Relaxed structures: KAuS3

Films of KAuS3 with (001) faces were cut to different thicknesses. Each has the bulk's composition, and bare surfaces. Indices refer to the conventional cell of the ordered crystal (C2/c). The in-plane lattice was held at the bulk's, and all atoms relaxed.

KAuS3 (C2/c), relaxed in r2SCAN+D3(BJ)-ATM:
{"group": "C2/c", "cell": {"a": 6.348, "b": 11.822, "c": 7.122, "beta": 103.07}, "sites": [["Au", "4e", 0, 0.4263, 0.25], ["K", "4e", 0, 0.15, 0.25], ["S", "4e", 0, 0.19, 0.75], ["S", "8f", 0.2342, 0.0847, 0.9201]]}

The (001) surface of KAuS3 (C2/c), 3.4 Å film, relaxed in HSE06:
5
Lattice="7.007 0.0678 0 -3.0246 5.6979 0 0 0 15.4151" pbc="T T F"
S 3.885 3.805 6.564
K 1.802 0.448 7.708
Au 4.886 2.085 7.708
S 2.237 4.331 7.708
S 5.75 0.293 8.851

The (001) surface of KAuS3 (C2/c), 3.4 Å film, relaxed in PBEsol:
5
Lattice="6.6929 0.0001 0 -2.9426 5.5434 0 0 0 15.4151" pbc="T T F"
S 3.663 3.638 6.514
K 1.768 0.444 7.708
Au 4.694 1.997 7.708
S 2.027 4.134 7.708
S 5.476 0.223 8.901

The (001) surface of KAuS3 (C2/c), 3.4 Å film, relaxed in r2SCAN:
5
Lattice="6.8156 -0.0056 0 -3.0012 5.6538 0 0 0 15.4151" pbc="T T F"
S 3.727 3.703 6.538
K 1.803 0.453 7.708
Au 4.758 2.021 7.708
S 2.081 4.224 7.708
S 5.573 0.225 8.878

The (001) surface of KAuS3 (C2/c), 3.4 Å film, relaxed in r2SCAN+D3(BJ)-ATM:
5
Lattice="6.7124 -0.0334 0 -2.9789 5.6118 0 0 0 15.4151" pbc="T T F"
S 3.648 3.653 6.524
K 1.787 0.448 7.708
Au 4.697 1.993 7.708
S 2.009 4.162 7.708
S 5.485 0.193 8.892

The (001) surface of KAuS3 (C2/c), 6.9 Å film, relaxed in HSE06:
10
Lattice="7.007 0.0678 0 -3.0246 5.6979 0 0 0 18.858" pbc="T T F"
S 3.374 3.416 6.432
Au 4.725 1.898 7.479
K -1.027 5.357 7.471
S 2.18 4.174 7.945
S 5.994 0.308 8.53
S -1.169 3.87 10.328
S -0.379 5.702 10.913
Au 0.1 2.28 11.379
K 2.828 4.519 11.387
S 1.451 0.762 12.426

The (001) surface of KAuS3 (C2/c), 6.9 Å film, relaxed in PBEsol:
10
Lattice="6.6929 0.0001 0 -2.9426 5.5434 0 0 0 18.858" pbc="T T F"
S 3.256 3.342 6.54
K -1.022 5.48 7.441
Au 4.604 1.907 7.685
S 2 4.052 8.042
S 5.755 0.294 8.805
S -1.185 3.705 10.053
S -0.372 5.491 10.816
Au -0.034 2.092 11.173
K 2.649 4.063 11.417
S 1.314 0.658 12.318

The (001) surface of KAuS3 (C2/c), 6.9 Å film, relaxed in r2SCAN:
10
Lattice="6.8156 -0.0056 0 -3.0012 5.6538 0 0 0 18.858" pbc="T T F"
S 3.225 3.309 6.541
K -1.029 5.41 7.404
Au 4.623 1.853 7.617
S 2.049 4.091 8.071
S 5.879 0.264 8.68
S -1.229 3.81 10.178
S -0.4 5.636 10.787
Au 0.027 2.221 11.241
K 2.678 4.318 11.454
S 1.426 0.765 12.317

The (001) surface of KAuS3 (C2/c), 6.9 Å film, relaxed in r2SCAN+D3(BJ)-ATM:
10
Lattice="6.7124 -0.0334 0 -2.9789 5.6118 0 0 0 18.858" pbc="T T F"
S 3.136 3.237 6.569
K -1.037 5.372 7.363
Au 4.56 1.808 7.648
S 1.983 4.018 8.116
S 5.811 0.225 8.72
S -1.248 3.791 10.138
S 2.58 -0.003 10.742
Au 0.003 2.207 11.21
K 2.621 4.255 11.495
S 1.427 0.778 12.289

The (001) surface of KAuS3 (C2/c), 10.3 Å film, relaxed in HSE06:
15
Lattice="7.007 0.0678 0 -3.0246 5.6979 0 0 0 22.3009" pbc="T T F"
S 3.679 3.293 6.238
K -0.896 5.354 7.196
Au 4.944 1.727 7.331
S 2.356 3.983 7.682
S 6.108 0.085 8.426
S -0.766 3.972 10.028
Au 0.112 2.185 11.15
K 3.165 3.806 11.15
S -0.257 5.641 11.15
S 1.1 0.457 12.273
S 4.756 2.631 13.875
S 2.858 3.037 14.619
Au 5.465 0.747 14.97
K -0.853 5.274 15.105
S 3.028 4.519 16.063

The (001) surface of KAuS3 (C2/c), 10.3 Å film, relaxed in PBEsol:
15
Lattice="6.6929 0.0001 0 -2.9426 5.5434 0 0 0 22.3009" pbc="T T F"
S 3.495 3.497 6.49
K 1.882 0.207 7.54
Au 4.685 1.974 7.699
S 2.034 4.082 7.861
S 5.648 0.272 8.87
S -0.88 3.797 9.949
Au -0.104 2.013 11.15
K 2.82 3.565 11.15
S -0.342 5.44 11.15
S 0.938 0.371 12.351
S 4.619 2.21 13.431
S 2.807 2.625 14.44
Au 5.49 0.459 14.602
K -0.487 4.67 14.761
S 3.142 4.162 15.811

The (001) surface of KAuS3 (C2/c), 10.3 Å film, relaxed in r2SCAN:
15
Lattice="6.8156 -0.0056 0 -3.0012 5.6538 0 0 0 22.3009" pbc="T T F"
S 3.594 3.42 6.419
K 1.984 0.054 7.444
Au 4.793 1.853 7.587
S 2.145 4.039 7.786
S 5.808 0.144 8.727
S -0.865 3.883 9.989
Au -0.037 2.09 11.15
K 2.9 3.649 11.15
S -0.349 5.548 11.15
S 0.984 0.4 12.312
S 4.628 2.368 13.574
S 2.8 2.806 14.515
Au 5.474 0.569 14.713
K -0.591 4.904 14.857
S 3.1 4.352 15.882

The (001) surface of KAuS3 (C2/c), 10.3 Å film, relaxed in r2SCAN+D3(BJ)-ATM:
15
Lattice="6.7124 -0.0334 0 -2.9789 5.6118 0 0 0 22.3009" pbc="T T F"
S 3.514 3.412 6.457
K 1.915 0.137 7.488
Au 4.711 1.856 7.644
S 2.05 4.003 7.82
S 5.686 0.136 8.798
S -0.859 3.862 9.977
Au -0.054 2.065 11.15
K 2.832 3.597 11.15
S -0.331 5.515 11.15
S 0.983 0.392 12.324
S 4.543 2.289 13.503
S 2.73 2.722 14.481
Au 5.422 0.518 14.657
K -0.548 4.777 14.813
S 3.06 4.266 15.844

The (001) surface of KAuS3 (C2/c), 13.8 Å film, relaxed in HSE06:
20
Lattice="7.007 0.0678 0 -3.0246 5.6979 0 0 0 25.7438" pbc="T T F"
S 3.686 3.225 6.119
Au 4.957 1.661 7.206
K -0.849 5.218 7.169
S 2.379 3.918 7.572
S 3.109 5.725 8.297
S -0.806 3.742 9.975
K 3.076 3.855 11.022
S -0.239 5.46 10.997
Au 0.142 1.994 11.108
S 1.2 0.299 12.224
S 4.467 2.292 13.52
Au 5.525 0.598 14.636
S 2.882 2.829 14.747
K -0.434 4.435 14.722
S 3.449 4.548 15.769
S -0.466 2.565 17.447
S 0.264 4.372 18.172
Au 0.71 0.93 18.538
K 3.491 3.072 18.575
S -1.044 5.064 19.625

The (001) surface of KAuS3 (C2/c), 13.8 Å film, relaxed in PBEsol:
20
Lattice="6.6929 0.0001 0 -2.9426 5.5434 0 0 0 25.7438" pbc="T T F"
S 3.421 3.464 6.493
K 1.84 0.154 7.536
Au 4.626 1.949 7.696
S 1.979 4.059 7.878
S 5.607 0.255 8.863
S -0.95 3.763 9.964
S -0.381 5.421 11.134
Au -0.141 1.992 11.16
K 2.76 3.596 11.176
S 0.925 0.372 12.37
S 4.464 2.084 13.373
Au 5.531 0.464 14.583
S 2.828 2.578 14.61
K -0.313 4.402 14.567
S 3.397 4.236 15.78
S -0.217 2.2 16.881
S 0.468 3.94 17.866
Au 0.763 0.506 18.048
K 3.55 2.301 18.207
S -0.974 4.535 19.251

The (001) surface of KAuS3 (C2/c), 13.8 Å film, relaxed in r2SCAN:
20
Lattice="6.8156 -0.0056 0 -3.0012 5.6538 0 0 0 25.7438" pbc="T T F"
S 3.552 3.321 6.37
K -0.977 5.547 7.394
Au 4.786 1.773 7.526
S 2.151 3.965 7.773
S 5.845 0.087 8.657
S -0.924 3.758 9.978
Au -0.034 1.996 11.143
S -0.351 5.459 11.064
K 2.831 3.696 11.155
S 1.044 0.339 12.302
S 4.442 2.16 13.441
Au 5.52 0.503 14.601
K -0.346 4.456 14.589
S 2.836 2.693 14.68
S 3.409 4.395 15.765
S -0.359 2.412 17.087
S 0.334 4.187 17.971
Au 0.7 0.725 18.218
K 3.462 2.606 18.35
S -1.067 4.832 19.374

The (001) surface of KAuS3 (C2/c), 13.8 Å film, relaxed in r2SCAN+D3(BJ)-ATM:
20
Lattice="6.7124 -0.0334 0 -2.9789 5.6118 0 0 0 25.7438" pbc="T T F"
S 3.434 3.322 6.454
K 1.916 0 7.454
Au 4.672 1.788 7.627
S 2.021 3.941 7.856
S 5.691 0.09 8.774
S -0.955 3.772 9.985
S -0.363 5.461 11.08
Au -0.08 2.008 11.158
K 2.749 3.656 11.216
S 1.013 0.37 12.33
S 4.38 2.082 13.414
K -0.335 4.408 14.528
Au 5.473 0.444 14.586
S 2.777 2.604 14.664
S 3.369 4.292 15.759
S -0.299 2.362 16.97
S 0.393 4.123 17.888
Au 0.721 0.664 18.117
K 3.477 2.452 18.29
S -1.02 4.743 19.29
